Relaxed structures from a DFT study of these cases:
- C on Si's site with added H near the interface of SiO2 on the polar faces of 4H-SiC
- C on Si's site near the interface of SiO2 on the polar faces of 4H-SiC

They can include metastable forms and reference structures, such as a clean host or a free molecule. Learned potentials proposed many of the starting structures, and made any amorphous part.

A periodic cell (C92H9O63Si119, charge +4, net moment 1 μB), relaxed in r2SCAN:
283
Lattice="11.0972 0 0 -0.4268 11.089 0 -0.8096 0.6209 25.9901" pbc="T T T"
C 4.05 4.629 0.49
C 4.928 1.627 0.631
C 3.173 7.624 0.615
C 10.847 0.108 0.745
C 7.961 1.04 0.705
C 1.878 2.383 0.742
C 0.948 5.277 0.682
C 6.165 6.854 0.689
C 8.28 9.025 0.689
C 2.314 10.562 0.737
C 10 3.039 0.763
C 7.019 3.88 0.765
C 9.2 6.04 0.764
C 0.188 8.288 0.785
C 5.3 9.811 0.765
Si 3.617 2.9 1.22
Si 2.754 5.87 1.165
Si 6.571 2.172 1.342
Si 5.723 5.131 1.288
Si 4.872 8.088 1.325
Si 1.9 8.83 1.331
Si 7.018 10.324 1.256
Si 4.023 11.045 1.347
Si 1.449 0.661 1.364
Si 0.579 3.563 1.381
Si 8.721 4.3 1.382
Si -0.23 6.618 1.445
Si 7.837 7.346 1.353
Si 9.973 9.509 1.37
Si 9.625 1.36 1.488
C 2.736 5.837 3.119
C 1.459 0.667 3.246
C 6.591 2.143 3.226
C 3.611 2.894 3.152
C 5.72 5.104 3.189
C 7.877 7.308 3.225
C 4.874 8.064 3.209
C 1.898 8.801 3.22
C 7.031 10.306 3.181
C 4.03 11.03 3.228
C 9.593 1.386 3.323
C 0.605 3.606 3.255
C 8.727 4.352 3.254
C -0.23 6.564 3.279
C 9.996 9.517 3.251
Si 3.173 1.177 3.845
Si 5.296 3.383 3.839
Si 2.326 4.121 3.82
Si 4.438 6.336 3.823
Si 6.581 8.571 3.834
Si 6.158 0.428 3.859
Si 0.199 1.893 3.921
Si 8.287 2.63 3.895
Si 10.43 4.838 3.898
Si 7.425 5.587 3.859
Si 1.49 7.077 3.856
Si 9.571 7.811 3.894
Si 3.597 9.308 3.859
Si 0.613 10.03 3.873
Si 8.717 10.754 3.897
C 3.171 1.169 5.744
C 5.301 3.373 5.739
C 2.322 4.118 5.736
C 4.441 6.331 5.727
C 6.585 8.557 5.732
C 3.596 9.299 5.748
C 6.161 0.418 5.752
C 0.187 1.896 5.797
C 8.286 2.633 5.78
C 10.426 4.846 5.78
C 7.431 5.588 5.752
C 1.473 7.068 5.751
C 9.575 7.803 5.771
C 0.614 10.028 5.763
C 8.718 10.758 5.779
Si 1.473 0.664 6.396
Si 9.572 1.4 6.405
Si 6.577 2.139 6.392
Si 3.599 2.884 6.38
Si 0.619 3.621 6.402
Si 8.716 4.357 6.397
Si 5.721 5.094 6.37
Si 2.745 5.835 6.381
Si -0.237 6.571 6.394
Si 7.862 7.315 6.372
Si 4.872 8.059 6.357
Si 1.895 8.794 6.386
Si 10.008 9.53 6.393
Si 7.008 10.276 6.384
Si 4.024 11.024 6.379
C 4.869 8.062 8.246
C 1.467 0.668 8.281
C 9.564 1.405 8.292
C 6.572 2.138 8.289
C 3.595 2.881 8.275
C 0.61 3.624 8.296
C 8.714 4.359 8.288
C 5.718 5.094 8.263
C 2.736 5.84 8.276
C -0.247 6.575 8.285
C 7.858 7.321 8.257
C 1.889 8.794 8.275
C 10.006 9.535 8.272
C 7.001 10.279 8.27
C 4.017 11.025 8.272
Si 7.857 0.909 8.916
Si 4.865 1.653 8.936
Si 1.897 2.393 8.92
Si 9.999 3.126 8.924
Si 7.003 3.861 8.901
Si 4.007 4.601 8.908
Si 1.034 5.347 8.928
Si 9.135 6.088 8.898
Si 6.142 6.826 8.861
Si 3.171 7.563 8.9
Si 0.184 8.297 8.909
Si 8.292 9.052 8.871
Si 5.29 9.788 8.885
Si 2.317 10.521 8.906
Si -0.669 11.263 8.902
C 6.134 6.831 10.745
C 7.858 0.905 10.839
C 1.899 2.397 10.818
C 9.993 3.122 10.842
C 7.002 3.856 10.799
C 3.997 4.606 10.806
C 1.024 5.349 10.84
C 9.114 6.091 10.814
C 3.173 7.57 10.814
C 0.18 8.29 10.806
C 8.292 9.061 10.757
C 5.287 9.791 10.784
C 2.313 10.521 10.793
C -0.669 11.263 10.788
C 4.864 1.652 10.868
Si 7.82 7.356 11.323
Si 1.465 0.67 11.408
Si 9.579 1.378 11.446
Si 8.699 4.355 11.41
Si 5.709 5.1 11.363
Si -0.272 6.571 11.439
Si 4.885 8.072 11.382
Si 1.889 8.805 11.426
Si 10.009 9.54 11.393
Si 6.992 10.254 11.377
Si 6.582 2.14 11.463
Si 3.584 2.902 11.502
Si 0.62 3.611 11.451
Si 2.739 5.854 11.458
Si 3.998 11 11.464
C 5.694 5.103 13.206
C 7.645 7.553 13.238
C 1.469 0.671 13.261
C 8.599 4.491 13.315
C 1.906 8.806 13.299
C 10.022 9.535 13.271
C 6.927 10.059 13.332
C 9.571 1.338 13.375
C 6.603 2.108 13.401
C 0.614 3.595 13.356
C 2.753 5.913 13.363
C -0.345 6.569 13.363
C 5.092 8.139 13.36
C 6.555 8.586 13.444
C 3.988 10.986 13.381
C 3.589 2.925 13.473
Si 7.29 5.773 13.823
Si 8.335 2.608 13.898
Si 10.408 4.795 13.875
Si 4.528 6.354 13.911
Si 1.405 7.124 13.944
Si 9.476 7.868 13.864
Si 0.634 10.046 13.903
Si 8.696 10.661 13.931
Si 6.11 0.341 13.972
Si 3.146 1.153 13.976
Si 0.219 1.842 14.002
Si 5.348 3.419 13.971
Si 3.602 9.241 14.037
Si 2.274 4.211 14.055
C 9.116 3.947 14.891
H 7.346 5.884 15.29
H 1.243 7.202 15.39
O 4.761 6.197 15.522
O 9.335 7.907 15.486
O 0.66 10.206 15.541
O 6.04 0.397 15.57
O 2.953 1.015 15.598
O 0.429 1.651 15.646
O 5.622 3.69 15.566
O 1.942 4.506 15.645
O 3.403 8.898 15.631
O 8.682 10.504 15.566
H 8.556 4.46 15.667
O 6.953 8.544 16.097
Si 1.529 0.537 16.249
Si 8.514 9.058 16.311
Si 5.209 4.965 16.505
Si 6.279 0.697 17.135
Si 2.411 5.126 17.099
O 2.483 6.741 17.085
Si 3.138 8.23 17.126
O 7.492 1.753 17.249
H 10.472 1.825 17.174
O 3.893 4.529 17.324
O 6.28 5.358 17.63
O 6.241 10.314 17.737
O 4.946 1.328 17.802
O 4.589 8.159 17.818
O 9.021 9.017 17.817
O 1.229 11.503 17.838
O 10.03 1.5 17.968
O 2.126 9.117 18.017
O 1.53 4.563 18.324
Si 8.618 2.154 18.356
O 8.742 3.78 18.404
O 9.043 6.474 18.65
Si 5.691 9.032 18.604
Si 1.525 10.312 18.94
Si 8.527 7.978 18.978
O 6.91 8.069 19.028
Si 4.618 2.198 19.151
O 3.061 2.612 19.244
Si 5.938 5.036 19.23
O 5.58 3.463 19.296
Si 8.764 5.061 19.41
Si 1.93 3.681 19.647
H 4.867 5.884 19.747
O 0.13 9.998 19.677
O 8.139 1.48 19.751
O 5.009 9.654 19.91
O 7.298 5.226 20.081
O 2.592 10.642 20.129
O 0.594 2.944 20.194
O 4.994 1.213 20.367
O 9.154 8.505 20.354
O 9.859 4.815 20.563
Si 4.131 10.775 20.648
Si -0.953 9.689 20.835
O 2.457 4.648 20.869
Si 8.677 1.159 21.242
Si -0.477 3.564 21.255
O 9.249 10.969 21.259
O 9.553 2.45 21.707
O 1.068 6.708 21.745
Si 1.655 5.245 22.147
O -0.177 9.077 22.127
O 7.378 0.922 22.208
O 4.563 10.615 22.206
O 0.41 4.221 22.474
Si 0.219 7.653 22.742
Si 5.641 11.503 23.038
O 9.972 6.811 23.177
O 2.522 5.496 23.504
O 5.222 1.535 23.818
O 8.811 4.464 24.09
O 1.15 7.891 24.062
O 4.147 3.698 24.226
O 9.738 2.021 24.304
O 5.088 5.985 24.309
O 3.952 8.191 24.266
O 6.71 8.219 24.288
O 2.394 10.117 24.324
O 8.727 10.35 24.328
O 6.17 10.642 24.302
O 0.001 11.246 24.317
O 2.616 1.597 24.358
Si 9.58 5.874 24.406
Si 3.683 5.17 24.572
Si 4.084 2.193 24.715
Si 2.449 8.56 24.738
Si 5.329 7.509 24.796
Si 7.325 9.663 24.809
Si 1.502 11.324 24.87
Si 9.632 11.616 24.855
Si 8.78 3.115 25.016
O 7.42 2.136 25.323
O -0.124 5.718 25.29
O 8.576 6.766 25.359
H 0.983 3.019 25.636
H 6.24 4.484 25.66
H -0.645 8.855 25.68
H 4.463 10.439 25.661

A periodic cell (C92H9O63Si119, net moment 1 μB), relaxed in r2SCAN:
283
Lattice="11.0972 0 0 -0.4268 11.089 0 -0.8096 0.6209 25.9901" pbc="T T T"
C 4.059 4.637 0.501
C 4.93 1.638 0.645
C 3.166 7.625 0.614
C 7.961 1.043 0.731
C 0.971 5.303 0.723
C 6.156 6.865 0.692
C 8.275 9.028 0.696
C 10.85 0.114 0.756
C 1.885 2.385 0.755
C 10.014 3.054 0.78
C 7.033 3.893 0.771
C 9.183 6.069 0.808
C 0.182 8.291 0.796
C 5.302 9.818 0.777
C 2.316 10.563 0.752
Si 3.625 2.902 1.231
Si 2.753 5.855 1.166
Si 6.596 2.178 1.342
Si 5.738 5.132 1.288
Si 7.853 7.322 1.345
Si 4.875 8.086 1.323
Si 1.895 8.819 1.334
Si 7.033 10.323 1.264
Si 1.458 0.664 1.373
Si 0.605 3.582 1.379
Si 8.738 4.32 1.385
Si -0.225 6.587 1.43
Si 9.982 9.501 1.37
Si 4.032 11.045 1.356
Si 9.633 1.367 1.49
C 2.752 5.847 3.123
C 6.597 2.156 3.23
C 3.621 2.903 3.159
C 5.731 5.115 3.19
C 7.878 7.321 3.228
C 4.879 8.074 3.209
C 1.907 8.807 3.224
C 7.036 10.315 3.185
C 4.036 11.04 3.235
C 1.47 0.673 3.254
C 9.604 1.393 3.325
C 0.621 3.614 3.259
C 8.738 4.36 3.259
C -0.219 6.574 3.285
C 10.002 9.524 3.253
Si 5.312 3.391 3.838
Si 2.342 4.13 3.821
Si 4.451 6.343 3.82
Si 1.499 7.075 3.85
Si 6.594 8.574 3.829
Si 6.173 0.435 3.853
Si 3.187 1.184 3.85
Si 0.213 1.901 3.917
Si 8.301 2.638 3.888
Si 10.447 4.848 3.892
Si 7.441 5.597 3.852
Si 9.585 7.807 3.883
Si 3.609 9.31 3.858
Si 0.624 10.03 3.872
Si 8.73 10.756 3.892
C 6.174 0.426 5.746
C 5.317 3.386 5.74
C 2.346 4.131 5.737
C 7.446 5.6 5.745
C 4.458 6.346 5.727
C 1.496 7.077 5.75
C 6.596 8.57 5.729
C 3.19 1.181 5.753
C 0.206 1.904 5.794
C 8.302 2.64 5.771
C 10.446 4.854 5.773
C 9.59 7.811 5.767
C 3.613 9.309 5.753
C 0.631 10.035 5.766
C 8.732 10.763 5.774
Si 1.49 0.675 6.397
Si 9.585 1.405 6.389
Si 6.59 2.146 6.379
Si 3.618 2.899 6.387
Si 0.642 3.635 6.39
Si 8.731 4.369 6.381
Si 5.735 5.113 6.363
Si 2.767 5.849 6.387
Si -0.214 6.582 6.38
Si 7.871 7.331 6.362
Si 4.89 8.071 6.365
Si 1.914 8.802 6.388
Si 10.022 9.538 6.388
Si 7.02 10.287 6.382
Si 4.042 11.033 6.382
C 5.735 5.113 8.249
C 7.87 7.341 8.24
C 1.493 0.68 8.285
C 9.586 1.407 8.266
C 6.589 2.139 8.265
C 3.622 2.895 8.289
C 0.647 3.637 8.274
C 8.735 4.371 8.263
C 2.767 5.849 8.29
C -0.212 6.586 8.263
C 4.895 8.07 8.257
C 1.917 8.802 8.28
C 10.03 9.545 8.267
C 7.02 10.293 8.267
C 4.042 11.03 8.278
Si 7.88 0.925 8.913
Si 4.891 1.659 8.942
Si 1.919 2.41 8.927
Si 10.037 3.127 8.878
Si 7.004 3.867 8.861
Si 4.044 4.617 8.932
Si 1.061 5.357 8.928
Si 9.161 6.122 8.857
Si 6.167 6.834 8.884
Si 3.203 7.574 8.924
Si 0.208 8.305 8.906
Si 8.311 9.069 8.873
Si 5.317 9.792 8.905
Si 2.342 10.529 8.912
Si -0.648 11.275 8.896
C 6.997 3.85 10.72
C 9.144 6.141 10.728
C 8.318 9.089 10.745
C 7.886 0.927 10.826
C 1.919 2.417 10.833
C 10.04 3.126 10.752
C 4.055 4.62 10.845
C 1.062 5.356 10.843
C 6.166 6.829 10.775
C 3.217 7.579 10.835
C 0.208 8.295 10.801
C 5.319 9.794 10.8
C 2.341 10.527 10.801
C -0.643 11.283 10.78
C 4.89 1.655 10.874
Si 8.713 4.382 11.203
Si 7.851 7.38 11.349
Si 1.491 0.68 11.406
Si 9.605 1.417 11.432
Si 5.798 5.092 11.434
Si -0.261 6.563 11.429
Si 1.918 8.801 11.428
Si 10.036 9.556 11.38
Si 7.023 10.282 11.415
Si 6.615 2.157 11.47
Si 3.613 2.908 11.509
Si 0.617 3.63 11.47
Si 2.786 5.86 11.48
Si 4.937 8.077 11.467
Si 4.034 10.999 11.478
C 8.713 4.33 12.946
C 7.776 7.709 13.189
C 1.503 0.672 13.263
C 5.828 5.023 13.315
C -0.334 6.526 13.341
C 1.929 8.79 13.302
C 10.071 9.572 13.254
C 6.986 10.185 13.315
C 9.619 1.379 13.376
C 6.64 2.122 13.411
C 0.593 3.617 13.413
C 2.826 5.897 13.388
C 5.127 8.131 13.413
C 4.028 10.976 13.402
C 3.59 2.908 13.476
H 7.509 6.787 13.749
Si 9.563 7.879 13.82
C 6.693 8.686 13.791
Si 8.421 2.732 13.892
Si 10.21 4.728 13.914
Si 1.419 7.085 13.918
Si 0.664 10.045 13.887
Si 8.733 10.731 13.895
Si 6.17 0.377 13.982
Si 3.174 1.139 13.967
Si 0.246 1.853 13.986
Si 5.343 3.37 13.987
Si 4.663 6.342 13.962
Si 3.638 9.209 14.045
Si 2.276 4.208 14.055
Si 7.612 5.063 14.23
O 6.84 8.619 15.249
C 8.89 3.981 15.277
H 1.246 7.175 15.362
O 9.406 7.916 15.444
O 0.69 10.203 15.536
O 8.673 10.491 15.528
O 6.039 0.385 15.6
O 2.962 1.027 15.599
O 0.422 1.639 15.648
O 5.518 3.618 15.625
O 4.805 6.176 15.595
O 1.99 4.478 15.67
O 3.358 8.921 15.657
Si 8.291 8.97 15.993
Si 1.536 0.541 16.223
H 8.931 3.917 16.356
Si 5.185 4.917 16.551
H 10.353 1.719 17.091
Si 2.387 5.129 17.11
O 2.412 6.745 17.105
Si 3.074 8.232 17.115
Si 6.179 0.694 17.165
O 7.405 1.73 17.34
O 3.869 4.567 17.424
O 8.424 8.853 17.572
O 6.262 5.274 17.696
O 1.65 0.429 17.823
O 4.842 1.414 17.751
O 4.52 8.12 17.816
O 6.01 10.353 17.901
O 9.978 1.497 17.955
O 2.103 9.124 18.061
O 1.488 4.571 18.335
Si 8.566 2.109 18.398
O 8.679 3.731 18.547
O 8.875 6.449 18.69
Si 5.515 9.022 18.697
Si 8.279 7.946 18.897
Si 1.47 10.336 18.933
Si 4.532 2.186 19.147
O 6.687 8.015 19.174
O 2.973 2.584 19.283
Si 5.857 5.008 19.286
O 5.476 3.446 19.406
Si 8.662 5.048 19.495
O 0.042 10.028 19.606
Si 1.866 3.688 19.657
O 8.125 1.405 19.786
H 4.795 5.884 19.768
O 4.76 9.518 20.018
O 9.029 8.62 20.144
O 0.508 2.984 20.194
O 7.199 5.191 20.176
O 2.458 10.686 20.191
O 4.95 1.141 20.299
O 9.785 4.859 20.637
Si 4.01 10.759 20.699
Si 10.065 9.685 20.761
O 2.423 4.628 20.886
Si 8.65 1.143 21.284
Si -0.536 3.591 21.29
O 9.236 10.964 21.306
O 9.501 2.461 21.718
O 1.045 6.683 21.741
O -0.267 8.992 22.011
O 7.336 0.915 22.222
Si 1.638 5.234 22.176
O 4.488 10.671 22.246
O 0.391 4.208 22.493
Si 0.184 7.632 22.731
Si 5.606 11.518 23.078
O 9.96 6.792 23.194
O 2.515 5.506 23.512
O 5.219 1.575 23.842
O 1.135 7.939 24.014
O 8.832 4.463 24.097
O 4.104 3.704 24.221
O 9.77 2.037 24.313
O 5.072 5.993 24.304
O 3.931 8.184 24.259
O 6.676 8.245 24.273
O 2.389 10.124 24.331
O 8.701 10.383 24.327
O 6.147 10.647 24.314
O -0.003 11.234 24.328
O 2.615 1.59 24.364
Si 9.59 5.88 24.468
Si 3.671 5.179 24.604
Si 4.069 2.21 24.752
Si 5.317 7.515 24.813
Si 2.435 8.565 24.751
Si 7.312 9.671 24.833
Si 1.496 11.323 24.9
Si 9.631 11.629 24.882
Si 8.8 3.125 25.042
O 7.45 2.14 25.322
O -0.091 5.674 25.28
O 8.55 6.768 25.35
H 0.994 3.02 25.649
H 6.257 4.502 25.666
H -0.648 8.863 25.69
H 4.459 10.451 25.675

A periodic cell (C92H9O63Si119, net moment 1 μB), relaxed in r2SCAN:
283
Lattice="11.0972 0 0 -0.4268 11.089 0 -0.8096 0.6209 25.9901" pbc="T T T"
C 4.058 4.635 0.5
C 4.933 1.635 0.644
C 3.165 7.622 0.615
C 7.961 1.04 0.735
C 0.971 5.3 0.725
C 6.156 6.861 0.693
C 8.273 9.027 0.695
C 10.849 0.111 0.758
C 1.885 2.382 0.756
C 10.014 3.051 0.783
C 7.034 3.889 0.774
C 9.183 6.066 0.809
C 0.181 8.287 0.798
C 5.304 9.814 0.777
C 2.317 10.56 0.753
Si 3.626 2.899 1.231
Si 2.753 5.852 1.168
Si 6.597 2.175 1.345
Si 5.738 5.128 1.289
Si 7.852 7.319 1.345
Si 4.875 8.082 1.324
Si 1.894 8.816 1.335
Si 7.033 10.32 1.268
Si 1.458 0.661 1.373
Si 0.605 3.579 1.382
Si 8.738 4.317 1.388
Si -0.226 6.583 1.433
Si 9.981 9.498 1.371
Si 4.034 11.042 1.355
Si 9.633 1.365 1.493
C 2.752 5.842 3.127
C 6.598 2.152 3.234
C 3.621 2.9 3.161
C 5.731 5.11 3.192
C 7.878 7.316 3.23
C 4.88 8.068 3.211
C 1.907 8.802 3.224
C 7.036 10.311 3.191
C 4.038 11.036 3.235
C 1.468 0.669 3.254
C 9.603 1.39 3.329
C 0.618 3.61 3.263
C 8.737 4.356 3.264
C -0.221 6.569 3.287
C 10 9.52 3.255
Si 3.187 1.178 3.848
Si 5.313 3.386 3.842
Si 2.339 4.124 3.823
Si 4.452 6.337 3.823
Si 6.596 8.568 3.834
Si 6.174 0.432 3.859
Si 0.211 1.897 3.921
Si 8.301 2.634 3.896
Si 10.445 4.843 3.898
Si 7.441 5.592 3.857
Si 1.496 7.07 3.852
Si 9.583 7.802 3.886
Si 3.609 9.305 3.855
Si 0.622 10.025 3.87
Si 8.73 10.754 3.897
C 3.189 1.173 5.748
C 5.318 3.38 5.745
C 2.339 4.123 5.74
C 4.461 6.336 5.732
C 6.6 8.561 5.736
C 3.614 9.302 5.747
C 6.177 0.425 5.754
C 0.203 1.899 5.798
C 8.302 2.637 5.782
C 10.442 4.848 5.782
C 7.448 5.593 5.754
C 1.49 7.07 5.752
C 9.589 7.806 5.77
C 0.629 10.029 5.762
C 8.732 10.764 5.781
Si 1.488 0.668 6.393
Si 9.585 1.406 6.405
Si 6.592 2.147 6.395
Si 3.616 2.892 6.381
Si 0.634 3.626 6.401
Si 8.73 4.363 6.397
Si 5.74 5.102 6.376
Si 2.765 5.843 6.382
Si -0.223 6.576 6.39
Si 7.876 7.321 6.374
Si 4.89 8.065 6.361
Si 1.914 8.797 6.38
Si 10.019 9.534 6.387
Si 7.021 10.281 6.386
Si 4.042 11.027 6.378
C 4.893 8.065 8.249
C 1.49 0.671 8.277
C 9.585 1.411 8.29
C 6.594 2.144 8.292
C 3.618 2.886 8.274
C 0.632 3.627 8.292
C 8.735 4.362 8.285
C 5.745 5.099 8.27
C 2.764 5.844 8.277
C -0.226 6.577 8.28
C 7.879 7.322 8.259
C 1.917 8.797 8.268
C 10.025 9.54 8.263
C 7.022 10.283 8.27
C 4.042 11.024 8.27
Si 7.878 0.913 8.924
Si 4.887 1.653 8.934
Si 1.919 2.398 8.917
Si 10.018 3.135 8.929
Si 7.031 3.867 8.918
Si 4.035 4.607 8.912
Si 1.06 5.351 8.922
Si 9.154 6.088 8.908
Si 6.165 6.834 8.88
Si 3.2 7.569 8.911
Si 0.208 8.305 8.894
Si 8.311 9.054 8.877
Si 5.314 9.786 8.898
Si 2.341 10.524 8.903
Si -0.649 11.267 8.895
C 7.884 0.908 10.833
C 1.926 2.402 10.81
C 10.021 3.131 10.84
C 7.038 3.862 10.817
C 4.034 4.609 10.809
C 1.06 5.35 10.823
C 9.139 6.087 10.811
C 6.161 6.837 10.757
C 3.213 7.576 10.821
C 0.213 8.3 10.775
C 8.317 9.064 10.751
C 5.314 9.789 10.792
C 2.341 10.525 10.789
C -0.643 11.269 10.773
C 4.888 1.649 10.853
Si 1.489 0.674 11.399
Si 9.607 1.391 11.441
Si 5.749 5.109 11.384
Si -0.243 6.577 11.408
Si 7.851 7.359 11.365
Si 1.918 8.804 11.413
Si 10.035 9.542 11.373
Si 7.02 10.255 11.415
Si 6.607 2.141 11.466
Si 3.616 2.899 11.489
Si 0.643 3.617 11.457
Si 8.741 4.355 11.469
Si 2.772 5.857 11.452
Si 4.929 8.077 11.456
Si 4.031 10.997 11.464
C 5.737 5.115 13.232
C 7.745 7.505 13.226
C 10.054 9.538 13.244
C 1.497 0.674 13.254
C 9.616 1.348 13.346
C 0.657 3.599 13.347
C -0.279 6.584 13.28
C 1.935 8.806 13.288
C 6.987 10.122 13.309
C 6.606 2.108 13.378
C 8.661 4.477 13.364
C 2.787 5.904 13.358
C 5.099 8.126 13.406
C 4.022 10.977 13.387
C 3.625 2.92 13.453
Si 7.368 5.763 13.848
Si 9.547 7.831 13.8
C 6.676 8.591 13.809
Si 4.558 6.365 13.925
Si 1.425 7.115 13.901
Si 0.654 10.043 13.877
Si 8.727 10.694 13.88
Si 6.161 0.343 13.969
Si 3.178 1.15 13.953
Si 0.233 1.866 13.969
Si 8.347 2.545 13.989
Si 5.379 3.417 13.955
Si 2.311 4.198 14.027
Si -0.595 4.833 13.982
Si 3.63 9.223 14.037
C 9.2 3.883 14.911
H 7.355 5.828 15.323
H 1.244 7.174 15.346
O 6.831 8.577 15.258
O 9.405 7.888 15.428
O 0.685 10.206 15.524
O 8.669 10.462 15.512
O 2.964 1.033 15.582
O 0.426 1.647 15.63
O 5.58 3.665 15.58
O 2.047 4.447 15.645
O 4.736 6.177 15.553
O 3.354 8.924 15.648
O 5.614 11.444 15.584
H 8.656 4.394 15.698
Si 8.294 8.943 15.982
Si 1.536 0.547 16.204
Si 5.2 4.945 16.51
Si 6.189 0.68 17.146
H 10.378 1.743 17.065
Si 2.414 5.115 17.086
O 2.417 6.734 17.089
Si 3.075 8.224 17.103
O 7.413 1.717 17.31
O 3.901 4.564 17.401
O 8.435 8.853 17.559
O 4.85 1.407 17.719
O 6.269 5.321 17.659
O 1.657 0.428 17.805
O 4.523 8.117 17.803
O 9.991 1.504 17.92
O 6.019 10.345 17.893
O 2.104 9.116 18.051
Si 8.58 2.13 18.349
O 1.513 4.554 18.309
O 8.692 3.757 18.434
O 8.898 6.456 18.653
Si 5.521 9.014 18.686
Si 8.291 7.943 18.883
Si 1.479 10.338 18.917
Si 4.559 2.185 19.115
Si 5.877 5.011 19.245
O 6.697 8.008 19.159
O 3.005 2.588 19.277
O 5.515 3.442 19.347
Si 8.686 5.041 19.429
Si 1.889 3.686 19.641
O 0.055 10.031 19.603
O 8.147 1.464 19.761
H 4.815 5.868 19.758
O 4.77 9.51 20.01
O 7.229 5.18 20.124
O 9.042 8.612 20.13
O 0.539 2.968 20.181
O 2.476 10.697 20.166
O 4.984 1.138 20.264
O 9.805 4.83 20.571
Si 10.069 9.686 20.748
Si 4.027 10.765 20.676
O 2.43 4.642 20.866
Si 8.657 1.16 21.257
Si -0.517 3.583 21.262
O 9.224 10.965 21.271
O 9.528 2.456 21.715
O 1.048 6.695 21.734
O -0.275 8.998 22.009
O 7.341 0.93 22.197
Si 1.643 5.243 22.159
O 4.494 10.688 22.227
O 0.394 4.219 22.467
Si 0.183 7.637 22.726
Si 5.616 11.529 23.061
O 9.964 6.789 23.192
O 2.518 5.506 23.499
O 5.227 1.58 23.836
O 1.133 7.941 24.011
O 8.834 4.461 24.1
O 4.101 3.703 24.22
O 9.77 2.035 24.315
O 5.072 5.99 24.304
O 3.93 8.18 24.26
O 6.675 8.245 24.275
O 2.392 10.121 24.333
O 8.706 10.379 24.328
O 6.156 10.65 24.294
O -0.001 11.235 24.329
O 2.621 1.586 24.365
Si 9.593 5.878 24.468
Si 3.669 5.179 24.599
Si 4.075 2.208 24.75
Si 5.316 7.513 24.814
Si 2.434 8.562 24.751
Si 7.312 9.672 24.83
Si 1.499 11.321 24.901
Si 9.632 11.627 24.883
Si 8.801 3.123 25.044
O 7.451 2.137 25.325
O -0.089 5.672 25.282
O 8.552 6.766 25.35
H 0.994 3.018 25.651
H 6.257 4.498 25.669
H -0.65 8.858 25.693
H 4.465 10.447 25.675
